Relaxed crystal structures

NaZr4C2O4 (P2/m), relaxed in r2SCAN:
{"group": "P2/m", "cell": {"a": 5.651, "b": 3.265, "c": 8.293, "beta": 90.55}, "sites": [["Na", "1c", 0, 0, 0.5], ["C", "1a", 0, 0, 0], ["C", "1e", 0.5, 0.5, 0], ["Zr", "2m", 0.3395, 0, 0.1675], ["Zr", "2n", 0.8342, 0.5, 0.1607], ["O", "2m", 0.6787, 0, 0.2904], ["O", "2n", 0.1602, 0.5, 0.3005]]}

Zr2CO2 (P-3m1), relaxed in r2SCAN:
{"group": "P-3m1", "cell": {"a": 3.423, "c": 5.917}, "sites": [["C", "1a", 0, 0, 0], ["Zr", "2d", "1/3", "2/3", 0.2343], ["O", "2d", "2/3", "1/3", 0.3695]]}

CaZr2C2O (P4/nmm), relaxed in r2SCAN:
{"group": "P4/nmm", "origin": 2, "cell": {"a": 3.334, "c": 14.394}, "sites": [["Zr", "2c", 0.25, 0.25, 0.0816], ["C", "2c", 0.25, 0.25, 0.2441], ["Ca", "2c", 0.25, 0.25, 0.4168], ["O", "2c", 0.25, 0.25, 0.5879], ["Zr", "2c", 0.25, 0.25, 0.7554], ["C", "2c", 0.25, 0.25, 0.9174]]}

Zr3C2N (P4/nmm), relaxed in r2SCAN:
{"group": "P4/nmm", "origin": 2, "cell": {"a": 3.302, "c": 14.038}, "sites": [["Zr", "2c", 0.25, 0.25, 0.0829], ["C", "2c", 0.25, 0.25, 0.2548], ["Zr", "2c", 0.25, 0.25, 0.4145], ["N", "2c", 0.25, 0.25, 0.5805], ["Zr", "2c", 0.25, 0.25, 0.7512], ["C", "2c", 0.25, 0.25, 0.9151]]}

Zr2CN (P4/nmm), relaxed in r2SCAN:
{"group": "P4/nmm", "origin": 2, "cell": {"a": 3.286, "c": 9.323}, "sites": [["C", "2c", 0.25, 0.25, 0.1293], ["Zr", "2c", 0.25, 0.25, 0.3706], ["N", "2c", 0.25, 0.25, 0.6209], ["Zr", "2c", 0.25, 0.25, 0.8769]]}

Zr3CN2 (I4/mmm), relaxed in r2SCAN:
{"group": "I4/mmm", "cell": {"a": 3.267, "c": 13.942}, "sites": [["C", "2a", 0, 0, 0], ["Zr", "2b", 0, 0, 0.5], ["Zr", "4e", 0, 0, 0.1639], ["N", "4e", 0, 0, 0.3311]]}

LiZr3C2O2 (R-3m), relaxed in r2SCAN:
{"group": "R-3m", "cell": {"a": 3.265, "c": 31.246}, "sites": [["Zr", "3a", 0, 0, 0], ["Li", "3b", 0, 0, 0.5], ["O", "6c", 0, 0, 0.1252], ["Zr", "6c", 0, 0, 0.2476], ["C", "6c", 0, 0, 0.3786]]}

Li2Zr9C6O6 (C2/m), relaxed in r2SCAN:
{"group": "C2/m", "cell": {"a": 5.674, "b": 9.83, "c": 10.541, "beta": 100.31}, "sites": [["Zr", "2a", 0, 0, 0], ["Zr", "4g", 0, 0.3326, 0], ["C", "4i", 0.3787, 0, 0.1357], ["C", "8j", 0.3783, 0.3334, 0.1352], ["Zr", "4i", 0.7507, 0, 0.261], ["Zr", "8j", 0.7549, 0.3346, 0.2613], ["O", "4i", 0.1091, 0, 0.3705], ["O", "8j", 0.1308, 0.326, 0.3705], ["Li", "4h", 0, 0.1664, 0.5]]}

NaZr3C2O2 (R-3m), relaxed in r2SCAN:
{"group": "R-3m", "cell": {"a": 3.283, "c": 32.766}, "sites": [["Zr", "3a", 0, 0, 0], ["Na", "3b", 0, 0, 0.5], ["O", "6c", 0, 0, 0.1191], ["Zr", "6c", 0, 0, 0.2518], ["C", "6c", 0, 0, 0.3764]]}

Na2Zr9C6O6 (C2/m), relaxed in r2SCAN:
{"group": "C2/m", "cell": {"a": 5.686, "b": 9.848, "c": 11.143, "beta": 99.8}, "sites": [["Zr", "2a", 0, 0, 0], ["Zr", "4g", 0, 0.3328, 0], ["C", "4i", 0.3762, 0, 0.1282], ["C", "8j", 0.3759, 0.3334, 0.1276], ["Zr", "4i", 0.747, 0, 0.2463], ["Zr", "8j", 0.7501, 0.3343, 0.2466], ["O", "4i", 0.1068, 0, 0.3496], ["O", "8j", 0.1215, 0.3283, 0.3497], ["Na", "4h", 0, 0.1666, 0.5]]}

Na3Zr12C8O8 (R-3m), relaxed in PBEsol:
{"group": "R-3m", "cell": {"a": 6.515, "c": 32.824}, "sites": [["Zr", "3a", 0, 0, 0], ["Zr", "9e", 0.5, 0, 0], ["Na", "9d", 0.5, 0, 0.5], ["O", "6c", 0, 0, 0.1185], ["O", "18h", 0.5041, 0.4959, 0.1162], ["Zr", "6c", 0, 0, 0.2525], ["Zr", "18h", 0.4988, 0.5012, 0.2515], ["C", "6c", 0, 0, 0.3761], ["C", "18h", 0.501, 0.499, 0.3756]]}
